Relaxed structures from a DFT study of these cases:
- bulk polar (Pca21) Hf0.5Zr0.5O2; ordered alloy, stress-free
- bulk bcc Mo; stress-free
- a shorted capacitor of polar (Pca21) Hf0.5Zr0.5O2 (001) between Mo(110) electrodes; 8 cation planes thick, ordered alloy, bcc Mo strained to fit the film, abrupt single-domain model

They can include metastable forms, forms that only their symmetry keeps from distorting, and reference structures, such as a clean host or a free molecule. Many lattices were held, and may come from another functional. Learned potentials proposed many of the starting structures, and made any amorphous part.

A periodic stack of film and electrode (6 Al, 21 Hf, 55 Mo, 93 O and 21 Zr atoms), relaxed in r2SCAN+rVV10 with its third lattice vector free:
196
Lattice="5.2453 0 0 0.0046 15.1053 0 -2.5616 4.8479 31.1861" pbc="T T T"
Hf 5.125 5.004 0.035
O 0.81 1.579 0.586
O 3.415 5.995 0.634
O 3.41 11.038 0.654
O 0.782 11.62 0.743
O 3.492 0.983 0.79
O 0.845 6.587 0.823
O 1.438 3.954 1.069
O 4.028 8.591 1.135
O 4.071 3.61 1.19
O 1.387 9.069 1.15
O 4.028 13.623 1.167
O 1.386 14.109 1.17
Hf 0.18 2.56 2.398
Zr 2.76 5.005 2.424
Zr 2.788 10.048 2.419
Hf 0.18 12.689 2.442
Hf 0.173 7.688 2.462
Zr 2.808 15.006 2.476
O 1.926 1.615 3.15
O 4.559 0.949 3.24
O 4.525 6.003 3.178
O 1.905 6.663 3.23
O 4.552 11.029 3.207
O 1.93 11.713 3.202
O 1.17 3.966 3.645
O 3.815 3.634 3.689
O 3.842 8.668 3.7
O 1.21 9.039 3.713
O 3.868 13.672 3.732
O 1.219 14.055 3.729
Hf -0.168 4.968 4.944
Zr 2.469 2.613 4.954
Zr 2.465 7.664 4.991
Hf -0.164 10.007 4.98
Zr 2.466 12.684 5.006
Hf -0.152 15.025 5.001
O 3.331 0.917 5.706
O 0.711 1.605 5.722
O 3.34 5.957 5.691
O 0.699 6.647 5.72
O 3.337 10.989 5.717
O 0.704 11.683 5.74
O 4.049 3.601 6.226
O 1.405 3.985 6.209
O 4.046 8.64 6.253
O 1.399 9.026 6.254
O 4.045 13.669 6.272
O 1.402 14.053 6.269
Hf 0.17 2.631 7.489
Zr 2.791 4.98 7.493
Hf 0.176 7.663 7.507
Zr 2.796 10.009 7.526
Hf 0.177 12.697 7.529
Zr 2.798 15.047 7.524
O 1.917 1.641 8.225
O 4.556 5.976 8.232
O 1.931 6.686 8.214
O 1.932 11.718 8.239
O 4.557 11.017 8.269
O 4.555 16.058 8.262
O 3.851 3.607 8.763
O 1.208 3.994 8.76
O 3.862 8.643 8.791
O 1.217 9.03 8.79
O 3.861 13.683 8.801
O 1.217 14.066 8.804
Zr 2.459 2.611 10.026
Hf -0.17 4.966 10.018
Zr 2.461 7.652 10.049
Hf -0.155 9.996 10.054
Zr 2.466 12.692 10.059
Hf -0.165 15.037 10.052
O 3.309 5.92 10.706
O 0.684 6.655 10.762
O 3.334 10.985 10.767
O 0.708 11.694 10.791
O 3.326 16.02 10.772
O 0.703 16.716 10.785
O 4.037 3.59 11.301
O 1.384 3.973 11.297
O 4.047 8.627 11.326
O 1.403 9.028 11.322
O 4.043 13.674 11.343
O 1.404 14.063 11.342
Zr 2.787 4.941 12.536
Hf 0.169 2.627 12.569
Hf 0.192 7.659 12.579
Zr 2.818 10.019 12.587
Hf 0.194 12.723 12.582
Zr 2.802 15.051 12.605
O -0.711 5.955 13.249
O 1.977 6.702 13.19
O -0.645 11.015 13.284
O 1.937 11.725 13.319
O -0.678 16.037 13.316
O 1.921 16.75 13.298
O 3.841 3.585 13.837
O 3.919 8.647 13.848
O 1.275 9.044 13.841
O 1.207 4.004 13.85
O 3.882 13.673 13.895
O 1.232 14.067 13.895
Zr 2.544 7.594 15.009
Zr 2.406 2.618 15.148
Hf -0.238 4.946 15.07
Hf -0.064 10.059 15.07
Zr 2.48 12.697 15.139
Hf -0.163 15.065 15.129
O 0.596 6.752 15.518
O 3.331 10.917 15.665
O 3.267 5.904 15.823
O 3.266 15.966 15.806
O 0.613 16.794 15.839
O 0.714 11.722 15.948
O 3.874 3.589 16.376
O 1.223 4.037 16.425
O -1.043 8.725 16.422
O 1.533 8.95 16.403
O 1.402 14.105 16.444
O -1.208 13.678 16.485
Al 0.372 7.647 17.087
Al 2.934 9.862 17.091
Al -0.008 2.744 17.236
Al 2.559 4.982 17.29
Al 0.247 12.893 17.332
Al 2.85 14.949 17.314
O 1.633 6.479 17.877
O 2.834 11.161 18.305
O -0.709 7.173 18.442
Mo -1.409 16.694 19.542
Mo 0.418 5.689 19.577
Mo 2.73 7.221 19.625
Mo 1.8 12.614 19.615
Mo 1.374 15.329 19.618
Mo -0.654 11.333 19.657
Mo -0.979 14.052 19.71
Mo 1 18.121 19.697
Mo 3.329 4.254 19.758
Mo -0.125 8.624 19.842
Mo 2.162 9.821 19.79
Mo -0.528 3.676 21.816
Mo 1.816 5.095 21.803
Mo -1.08 6.443 21.8
Mo 1.283 7.787 21.826
Mo 3.227 11.954 21.831
Mo 0.379 13.337 21.826
Mo 2.768 14.691 21.77
Mo -0.067 16.075 21.799
Mo 2.313 17.409 21.814
Mo -1.564 9.217 21.862
Mo 0.85 10.644 21.874
Mo 3.258 4.397 23.985
Mo 0.383 5.762 24.009
Mo 2.765 7.127 24.031
Mo -0.093 8.509 24.022
Mo 2.282 9.891 24.028
Mo -0.586 11.274 24.046
Mo 1.818 12.657 24.034
Mo -1.038 14.007 23.989
Mo 1.352 15.371 23.993
Mo -1.516 16.733 23.981
Mo 0.878 18.125 23.977
Mo -0.1 16.053 26.145
Mo 1.795 5.084 26.202
Mo -1.052 6.471 26.21
Mo 1.326 7.786 26.242
Mo -1.548 9.168 26.201
Mo 0.835 10.553 26.217
Mo -1.997 11.991 26.234
Mo 0.373 13.335 26.22
Mo 2.754 14.696 26.242
Mo 2.32 17.436 26.152
Mo -0.562 18.797 26.153
Mo -1.898 4.429 28.205
Mo -0.467 11.217 28.246
Mo 0.841 18.016 28.196
Mo 2.35 9.886 28.293
Mo 1.309 15.463 28.294
Mo -0.148 8.385 28.399
Mo -1.038 14.176 28.413
Mo -1.604 16.73 28.417
Mo 0.417 5.656 28.451
Mo 2.612 6.982 28.478
Mo 1.788 12.532 28.461
O -1.234 9.85 29.662
O 1.57 8.572 29.793
O 0.825 14.038 29.8
O -1.854 18.304 29.93
O -1.928 13.181 30.001
O 0.743 19.175 29.961
Zr 0.028 7.38 31.144
Zr -0.117 12.504 31.09
Hf 2.515 14.852 31.114
Zr -0.139 17.557 31.089
Hf 2.496 19.842 31.071

A periodic stack of film and electrode (6 Al, 21 Hf, 55 Mo, 93 O and 21 Zr atoms), relaxed in r2SCAN+rVV10 with its third lattice vector free:
196
Lattice="5.2453 0 0 0.0046 15.1053 0 1.1114 -0.1675 31.3888" pbc="T T T"
Al 4.915 10.52 0.122
Al 2.379 2.169 0.398
O 3.133 6.107 0.507
Al 2.415 12.723 0.518
O 0.499 6.577 0.565
Al 5.071 15.057 0.572
O 0.789 1.443 0.653
O 3.388 11.26 0.705
O 0.852 11.674 0.784
O 3.555 1.013 0.91
O 4.457 3.998 1.114
O 1.862 3.589 1.239
O 1.9 8.617 1.167
O 4.575 9.163 1.22
O 4.007 13.695 1.246
O 1.384 14.082 1.216
Hf 0.206 2.696 2.339
Zr 2.877 9.982 2.323
Zr 2.837 4.982 2.368
Hf 0.233 7.743 2.365
Hf 0.175 12.671 2.534
Zr 2.82 15.05 2.6
O 4.62 0.956 3.233
O 1.91 1.614 3.229
O 4.527 6.074 3.177
O 1.884 6.624 3.179
O 1.967 11.719 3.179
O 4.535 11.088 3.332
O 3.874 3.611 3.63
O 1.223 4.011 3.656
O 3.897 8.648 3.66
O 1.257 9.07 3.665
O 3.887 13.705 3.79
O 1.231 14.03 3.771
Zr 2.501 2.644 4.946
Hf 5.115 5.015 4.888
Zr 2.503 7.639 4.899
Hf 5.129 9.978 4.973
Zr 2.519 12.637 4.996
Hf 5.142 15.063 5.01
O 3.372 0.939 5.702
O 3.373 5.975 5.688
O 0.749 6.634 5.731
O 0.771 1.609 5.761
O 3.408 10.997 5.784
O 0.774 11.631 5.788
O 4.101 3.629 6.197
O 1.448 3.993 6.214
O 4.091 8.631 6.242
O 1.461 8.992 6.23
O 4.111 13.686 6.282
O 1.471 14.021 6.275
Hf 5.454 2.652 7.478
Zr 2.829 4.989 7.466
Hf 5.462 7.656 7.483
Zr 2.821 9.995 7.51
Hf 5.46 12.693 7.52
Zr 2.834 15.059 7.504
O 4.597 0.96 8.243
O 1.959 1.654 8.229
O 1.96 6.673 8.241
O 4.58 6.001 8.253
O 4.561 11.045 8.329
O 1.945 11.671 8.313
O 3.884 3.628 8.754
O 1.242 4.007 8.763
O 3.881 8.659 8.801
O 1.235 9.017 8.792
O 3.882 13.695 8.795
O 1.248 14.051 8.805
Hf 5.118 -0.051 10.021
Zr 2.489 2.64 10.013
Hf 5.112 4.978 10.014
Zr 2.495 7.642 10.036
Hf 5.126 10.001 10.038
Zr 2.516 12.694 10.058
O 3.347 0.917 10.72
O 0.728 1.638 10.753
O 3.359 5.956 10.755
O 0.717 6.67 10.775
O 3.433 11.038 10.902
O 0.762 11.648 10.861
O 4.07 3.611 11.299
O 1.426 4.011 11.302
O 4.095 8.659 11.35
O 4.097 13.685 11.313
O 1.439 14.046 11.338
O 1.455 9.023 11.352
Zr 2.839 -0.001 12.538
Hf 5.461 2.653 12.544
Zr 2.837 4.967 12.567
Hf 5.465 7.646 12.575
Zr 2.84 9.98 12.595
Hf 5.455 12.704 12.569
O 4.657 0.91 13.21
O 2.002 1.715 13.196
O 1.997 6.724 13.23
O 4.61 5.957 13.27
O 1.935 11.688 13.299
O 4.47 11.163 13.696
O 3.906 3.581 13.842
O 3.933 13.721 13.812
O 1.255 4.029 13.852
O 3.925 8.657 13.897
O 1.271 9.043 13.921
O 1.297 14.032 13.87
Zr 2.593 12.706 15.005
Hf 5.09 -0.029 15.06
Zr 2.439 2.653 15.088
Hf 5.061 4.944 15.104
Zr 2.46 7.553 15.12
Hf 5.14 9.898 15.186
O 3.256 0.843 15.56
O 0.672 1.674 15.639
O 3.243 5.813 15.665
O 0.638 6.686 15.745
O 1.205 11.42 15.88
O 1.409 13.922 16.325
O 3.976 3.513 16.415
O 1.27 4.034 16.429
O 3.955 8.598 16.408
O 4.055 13.705 16.416
O 1.385 8.914 16.564
O 4.008 11.192 16.554
Hf 5.479 12.52 17.354
Zr 2.743 0.03 17.506
Hf 5.42 2.599 17.594
Zr 2.811 4.76 17.683
Hf 5.363 7.618 17.67
Zr 2.815 9.901 17.702
O 4.651 0.766 17.884
O 2.079 1.899 17.903
O 4.144 6.139 18.111
O 1.498 6.261 18.468
O 1.706 11.479 18.508
O 1.11 14.177 18.84
Mo 4.864 0.594 19.946
Mo 2.182 2.206 20.013
Mo 0.77 10.219 20.112
Mo 4.44 3.418 20.209
Mo 1.544 4.824 20.179
Mo 4.1 6.175 20.216
Mo 1.412 7.588 20.181
Mo 3.768 8.919 20.19
Mo 3.134 11.717 20.199
Mo 5.405 12.991 20.333
Mo 2.598 14.442 20.306
Mo 1.207 0.021 22.34
Mo 3.597 1.369 22.313
Mo 5.981 2.705 22.281
Mo 3.101 4.109 22.313
Mo 5.517 5.485 22.313
Mo 2.667 6.867 22.318
Mo 5.072 8.223 22.337
Mo 2.186 9.622 22.331
Mo 4.58 10.945 22.339
Mo 1.716 12.321 22.355
Mo 4.106 13.728 22.362
Mo 5.029 0.677 24.518
Mo 2.193 2.057 24.475
Mo 4.579 3.426 24.507
Mo 1.717 4.793 24.486
Mo 4.103 6.171 24.511
Mo 1.237 7.54 24.497
Mo 3.615 8.902 24.516
Mo 5.993 10.271 24.516
Mo 3.129 11.658 24.549
Mo 5.496 13.018 24.527
Mo 2.631 14.416 24.536
Mo 1.229 -0.016 26.691
Mo 3.614 1.367 26.721
Mo 5.998 2.746 26.68
Mo 3.164 4.103 26.675
Mo 5.55 5.505 26.679
Mo 2.676 6.849 26.707
Mo 5.057 8.213 26.714
Mo 2.188 9.541 26.697
Mo 4.544 10.956 26.705
Mo 1.709 12.346 26.737
Mo 4.116 13.724 26.758
Mo 6.016 10.243 28.749
Mo 2.214 2.037 28.795
Mo 4.68 3.539 28.799
Mo 1.697 4.821 28.761
Mo 4.11 6.174 28.827
Mo 3.032 11.533 28.8
Mo 5.195 0.815 28.863
Mo 1.252 7.539 28.908
Mo 3.611 8.855 28.873
Mo 5.405 13.038 28.866
Mo 2.534 14.385 28.878
O 3.906 2.118 30.075
O 3.641 12.99 30.147
O 6.11 14.47 30.215
Al 5.751 5.163 31.352
Al 3.112 7.171 31.354
